Relaxed structures: ScV4Al8

In ScV4Al8, one Al atom in 16 (10-fold site) was replaced by Si, Zn or Ga. All runs used one cell of 26 atoms, in which the atoms and the lattice relaxed.

ScV4Al8 (I4/mmm), relaxed in r2SCAN+SOC:
{"group": "I4/mmm", "cell": {"a": 8.959, "c": 5.208}, "sites": [["Al", "8i", 0, 0.3237, 0], ["Al", "8j", 0, 0.2281, 0.5], ["Sc", "2a", 0, 0, 0], ["V", "8f", 0.25, 0.25, 0.25]]}

ScV4Al8 (started in I4/mmm), relaxed in HSE06:
{"group": "Immm", "cell": {"a": 5.191, "b": 8.962, "c": 8.963}, "sites": [["Al", "4g", 0, 0.32, 0], ["Al", "4h", 0, 0.2711, 0.5], ["Al", "4i", 0, 0, 0.3199], ["Al", "4j", 0, 0.5, 0.271], ["Sc", "2a", 0, 0, 0], ["V", "8k", 0.25, 0.25, 0.25]]}

Si substituting for Al (10-fold site) in ScV4Al8 (I4/mmm), 1 in 16, relaxed in r2SCAN:
26
Lattice="-4.481 4.4398 2.5959 4.481 4.4398 2.5959 4.481 4.4374 -7.7835" pbc="T T T"
V 2.244 6.659 -6.482
Al 2.463 4.438 -5.189
Al 4.487 6.464 -5.191
Al 6.041 8.879 -5.166
V 2.247 6.659 -3.888
Al 1.56 4.437 -2.615
Sc 4.485 4.454 -2.593
Al 0.006 6.852 -2.591
Al 4.486 7.335 -2.588
Al 2.04 8.878 -2.593
Al 4.486 10.42 -2.597
Sc 4.485 13.302 -2.593
V 2.243 2.276 -1.27
V 2.247 6.603 -1.276
V 2.247 11.096 -1.298
Al -0.026 2.867 -0.006
Si 2.382 4.439 0.001
Al -0.026 6.011 0.008
Al 4.5 6.45 0.004
Al 2.908 8.861 0
V 2.247 2.275 1.278
V 2.243 6.603 1.272
V 2.244 11.096 1.296
Al -1.573 4.458 2.598
Al 0.019 6.868 2.594
Al 2.049 8.879 2.597

Si substituting for Al (10-fold site) in ScV4Al8 (I4/mmm), 1 in 16, relaxed in PBEsol (doubtful: it relaxed to a cell whose proportions differ from the given one's by over 8%):
26
Lattice="-4.4614 4.4182 2.5883 4.4614 4.4182 2.5883 4.4614 4.4165 -7.7618" pbc="T T T"
V 2.236 6.626 -6.466
Al 2.468 4.417 -5.174
Al 4.468 6.415 -5.178
Al 6.01 8.837 -5.155
V 2.237 6.627 -3.877
Al 1.548 4.415 -2.606
Sc 4.456 4.424 -2.576
Al 0.006 6.837 -2.583
Al 4.467 7.292 -2.58
Al 2.015 8.835 -2.586
Al 4.467 10.379 -2.592
V 2.236 2.268 -1.269
V -2.226 6.627 -1.295
V 2.239 6.57 -1.274
V 2.237 11.044 -1.295
Al -0.021 2.862 -0.007
Si 2.411 4.418 0.001
Al -0.021 5.974 0.009
Al 4.479 6.389 0.004
Al 2.888 8.817 0
V 2.239 2.265 1.276
V 2.236 6.568 1.27
Al -1.573 4.437 2.59
Al 0.018 6.865 2.585
Al 2.023 8.836 2.589
Sc -0.005 8.83 5.166

Si substituting for Al (10-fold site) in ScV4Al8 (I4/mmm), 1 in 16, relaxed in r2SCAN+SOC:
26
Lattice="-4.4811 4.44 2.5958 4.4811 4.44 2.5958 4.4811 4.4378 -7.7837" pbc="T T T"
V 2.244 6.659 -6.482
Al 2.463 4.438 -5.189
Al 4.487 6.464 -5.191
Al 6.04 8.879 -5.167
V 2.247 6.66 -3.888
Al 1.559 4.437 -2.615
Sc 4.485 4.453 -2.593
Al 0.006 6.853 -2.591
Al 4.486 7.336 -2.588
Al 2.04 8.878 -2.593
Al 4.486 10.42 -2.598
Sc 4.485 13.303 -2.593
V 2.244 2.276 -1.27
V 2.247 6.604 -1.276
V -2.237 6.657 -1.299
V 2.247 11.097 -1.298
Al -0.025 2.868 -0.006
Si 2.384 4.439 0.001
Al -0.025 6.011 0.008
Al 4.5 6.451 0.004
Al 2.909 8.861 -0.001
V 2.247 2.275 1.278
V 2.244 6.603 1.272
Al -1.572 4.458 2.598
Al 0.019 6.868 2.594
Al 2.048 8.879 2.597

Si substituting for Al (10-fold site) in ScV4Al8 (I4/mmm), 1 in 16, relaxed in HSE06:
26
Lattice="-4.4805 4.4398 2.5889 4.4805 4.4398 2.5889 4.4805 4.4364 -7.7611" pbc="T T T"
Al 2.452 4.437 -5.174
Al 4.486 6.471 -5.175
Al 6.074 8.877 -5.158
V 2.246 6.659 -3.875
Al 1.594 4.437 -2.6
Sc 4.482 4.445 -2.579
Al 0.005 6.844 -2.583
Al 4.486 7.297 -2.581
Al 2.049 8.877 -2.585
Al 4.486 10.457 -2.588
V 2.244 2.275 -1.265
V 2.247 6.606 -1.271
V -2.236 6.657 -1.293
V 2.246 11.095 -1.294
Al -0.023 2.842 -0.005
Si 2.383 4.439 0.001
Al -0.023 6.036 0.008
Al 4.499 6.458 0.004
Al 2.872 8.86 0.002
V -2.236 2.221 1.296
V 2.247 2.272 1.274
V 2.244 6.603 1.268
Al -1.609 4.458 2.59
Al 0.018 6.859 2.588
Al 2.051 8.879 2.59
Sc 0.001 8.872 5.171

Zn substituting for Al (10-fold site) in ScV4Al8 (I4/mmm), 1 in 16, relaxed in r2SCAN:
26
Lattice="-4.4791 4.4847 2.597 4.4791 4.4847 2.597 4.4791 4.4856 -7.7927" pbc="T T T"
Al 2.42 4.485 -5.195
Al 4.478 6.527 -5.199
Al 2.905 8.961 -5.195
V 2.239 2.248 -3.886
V 2.24 6.722 -3.89
V 6.719 6.733 -3.903
V 2.238 11.198 -3.901
Al 1.585 4.485 -2.555
Al -0.002 6.929 -2.595
Al 4.478 7.37 -2.595
Al 2.046 8.97 -2.598
Al 4.478 10.57 -2.601
V 2.238 6.742 -1.296
Al 0.009 2.921 -0.002
Zn 2.429 4.485 0
Al 0.009 6.048 0.001
Al 4.471 6.517 0.003
Sc 0.001 8.949 0.02
Al 2.905 8.979 -0.001
V -2.242 6.712 1.298
V 2.237 6.743 1.298
Al 1.585 4.485 2.554
Sc 4.48 4.506 2.576
Al -0.008 6.938 2.594
Al 2.05 8.97 2.597
V 2.239 6.722 3.885

Zn substituting for Al (10-fold site) in ScV4Al8 (I4/mmm), 1 in 16, relaxed in PBEsol (doubtful: it relaxed to a cell whose proportions differ from the given one's by over 8%):
26
Lattice="-4.4572 4.4625 2.5874 4.4572 4.4625 2.5874 4.4572 4.4637 -7.7642" pbc="T T T"
Al 2.43 4.463 -5.176
Al 4.455 6.475 -5.18
Al 2.895 8.916 -5.174
V 2.227 2.236 -3.87
V 2.229 6.688 -3.874
V 6.686 6.701 -3.891
V 2.226 11.142 -3.887
Al -0.002 6.914 -2.585
Al 4.456 7.339 -2.584
Al 2.014 8.926 -2.589
Al 4.456 10.512 -2.594
Al 1.577 4.461 -2.542
V 2.226 6.709 -1.29
Al 0.009 2.908 -0.004
Zn 2.443 4.463 -0.001
Al 0.009 6.017 0.003
Al 4.447 6.454 0.003
Sc 0.002 8.906 0.018
Al 2.895 8.935 -0.003
V -2.233 6.677 1.294
V 2.225 6.711 1.292
Al 1.577 4.464 2.541
Sc 4.459 4.482 2.569
Al -0.01 6.934 2.584
Al 2.023 8.925 2.587
V 2.227 6.689 3.869

Zn substituting for Al (10-fold site) in ScV4Al8 (I4/mmm), 1 in 16, relaxed in r2SCAN+SOC:
26
Lattice="-4.4793 4.4849 2.5962 4.4793 4.4849 2.5962 4.4793 4.4859 -7.7902" pbc="T T T"
Al 2.422 4.486 -5.194
Al 4.477 6.527 -5.197
Al 2.91 8.961 -5.194
V 2.237 2.247 -3.887
V 2.239 6.723 -3.89
V 6.718 6.733 -3.901
V 2.237 11.197 -3.901
Al 1.589 4.484 -2.554
Al -0.002 6.929 -2.594
Al 4.476 7.372 -2.595
Al 2.044 8.97 -2.597
Al 4.476 10.569 -2.6
V 2.237 6.743 -1.294
Al 0.006 2.923 -0.002
Zn 2.432 4.485 0
Al 0.006 6.047 0.001
Al 4.471 6.517 0.003
Sc 0.006 8.949 0.019
Al 2.91 8.98 -0.001
V -2.244 6.711 1.3
V 2.235 6.745 1.295
Al 1.589 4.486 2.553
Sc 4.485 4.506 2.576
Al -0.008 6.938 2.593
Al 2.047 8.97 2.596
V 2.237 6.723 3.886

Zn substituting for Al (10-fold site) in ScV4Al8 (I4/mmm), 1 in 16, relaxed in HSE06:
26
Lattice="-4.4823 4.4907 2.5908 4.4823 4.4907 2.5908 4.4823 4.4927 -7.7759" pbc="T T T"
Al 2.411 4.492 -5.184
Al 4.48 6.547 -5.187
Al 2.875 8.973 -5.183
V 2.239 2.249 -3.882
V 2.239 6.732 -3.887
V 6.722 6.743 -3.891
V 2.237 11.21 -3.893
Al 1.628 4.491 -2.555
Al -0.002 6.929 -2.591
Al 4.478 7.351 -2.592
Al 2.056 8.983 -2.593
Al 4.478 10.615 -2.595
V 2.237 6.756 -1.294
Al 0.007 2.89 -0.001
Zn 2.427 4.491 -0.001
Al 0.007 6.093 -0.001
Al 4.473 6.541 0.002
Sc 0.005 8.965 0.024
Al 2.875 8.993 -0.004
V -2.245 6.716 1.295
V 2.237 6.757 1.295
Al 1.628 4.492 2.554
Sc 4.487 4.508 2.565
Al -0.009 6.932 2.588
Al 2.062 8.982 2.59
V 2.239 6.733 3.881

Ga substituting for Al (10-fold site) in ScV4Al8 (I4/mmm), 1 in 16, relaxed in r2SCAN:
26
Lattice="-4.4814 4.4744 2.6017 4.4814 4.4744 2.6017 4.4814 4.4743 -7.8048" pbc="T T T"
Al 2.446 4.474 -5.203
Al 4.483 6.516 -5.204
Sc 0.007 8.933 -5.203
Al 2.905 8.95 -5.201
Al 6.059 8.948 -5.193
V 2.243 6.711 -3.899
Al 1.577 4.475 -2.611
Sc 4.488 4.49 -2.602
Al 0.002 6.907 -2.6
Al 4.483 7.381 -2.6
Al 2.041 8.949 -2.601
Al 4.483 10.516 -2.603
V 2.239 2.246 -1.292
V 2.242 6.702 -1.295
V 6.721 6.711 -1.301
V 2.243 11.186 -1.304
Al -0.014 2.874 -0.001
Ga 2.419 4.474 0
Al -0.014 6.074 0.001
Al 4.488 6.526 0.002
Al 2.905 8.948 -0.002
V 2.242 2.246 1.296
V 2.239 6.703 1.292
Al 0.006 6.897 2.6
Al 2.049 8.949 2.602
V 2.239 6.712 3.902

Ga substituting for Al (10-fold site) in ScV4Al8 (I4/mmm), 1 in 16, relaxed in PBEsol (doubtful: it relaxed to a cell whose proportions differ from the given one's by over 8%):
26
Lattice="-4.4596 4.4518 2.5941 4.4596 4.4518 2.5941 4.4596 4.4507 -7.7806" pbc="T T T"
Al 2.451 4.451 -5.187
Al 4.461 6.464 -5.189
Al 6.027 8.903 -5.181
V 2.229 2.225 -3.889
V 2.233 6.676 -3.885
Al 1.567 4.451 -2.599
Sc 4.463 4.459 -2.591
Al 0.001 6.89 -2.591
Al 4.461 7.339 -2.592
Al 2.013 8.903 -2.593
Al 4.461 10.466 -2.594
Sc 4.463 13.347 -2.595
V 2.228 2.234 -1.29
V 2.232 6.668 -1.292
V 2.233 11.13 -1.301
Al -0.012 2.871 -0.001
Ga 2.434 4.452 0
Al -0.012 6.032 0.002
Al 4.465 6.468 0.003
Al 2.891 8.902 -0.001
V 2.232 2.235 1.293
V 2.228 6.669 1.291
Al -1.569 4.453 2.596
Al 0.005 6.886 2.592
Al 2.019 8.903 2.595
V 2.229 6.678 3.89

Ga substituting for Al (10-fold site) in ScV4Al8 (I4/mmm), 1 in 16, relaxed in r2SCAN+SOC:
26
Lattice="-4.4811 4.4742 2.6017 4.4811 4.4742 2.6017 4.4811 4.4738 -7.8044" pbc="T T T"
Al 2.445 4.474 -5.203
Al 4.483 6.515 -5.204
Sc 0.007 8.934 -5.202
Al 2.905 8.948 -5.201
Al 6.058 8.947 -5.194
V 2.239 2.237 -3.902
V 2.243 6.71 -3.898
Al 1.577 4.475 -2.611
Sc 4.488 4.488 -2.602
Al 0.002 6.907 -2.6
Al 4.483 7.379 -2.6
Al 2.041 8.948 -2.601
Al 4.483 10.517 -2.602
V 2.239 2.245 -1.292
V 2.242 6.702 -1.295
V 2.243 11.186 -1.304
Al -0.014 2.876 -0.001
Ga 2.42 4.474 0
Al -0.014 6.072 0.001
Al 4.487 6.526 0.002
Al 2.905 8.948 -0.001
V 2.242 2.246 1.295
V 2.239 6.703 1.292
Al 0.006 6.896 2.6
Al 2.048 8.948 2.602
V 2.239 6.711 3.902

Ga substituting for Al (10-fold site) in ScV4Al8 (I4/mmm), 1 in 16, relaxed in HSE06:
26
Lattice="-4.4819 4.477 2.5943 4.4819 4.477 2.5943 4.4819 4.4765 -7.7821" pbc="T T T"
Al 2.436 4.477 -5.188
Al 4.483 6.527 -5.189
Al 6.094 8.952 -5.18
V 2.24 2.239 -3.89
V 2.243 6.714 -3.889
Al 1.612 4.478 -2.601
Sc 4.487 4.486 -2.591
Al 0.001 6.903 -2.593
Al 4.483 7.348 -2.594
Al 2.05 8.954 -2.594
Al 4.483 10.56 -2.594
Sc 4.487 13.421 -2.596
V 2.24 2.244 -1.29
V 2.242 6.709 -1.292
V 2.243 11.193 -1.299
Al -0.011 2.852 0
Ga 2.418 4.477 0
Al -0.011 6.102 0.001
Al 4.488 6.539 0.002
Al 2.87 8.954 -0.001
V 2.242 2.244 1.292
V 2.24 6.709 1.291
Al -1.612 4.477 2.595
Al 0.006 6.892 2.593
Al 2.053 8.954 2.594
V 2.24 6.715 3.891
